Relaxed crystal structures

NiCu2 (I4/mmm), relaxed in r2SCAN:
{"group": "I4/mmm", "cell": {"a": 2.498, "c": 10.608}, "sites": [["Ni", "2a", 0, 0, 0], ["Cu", "4e", 0, 0, 0.3355]]}
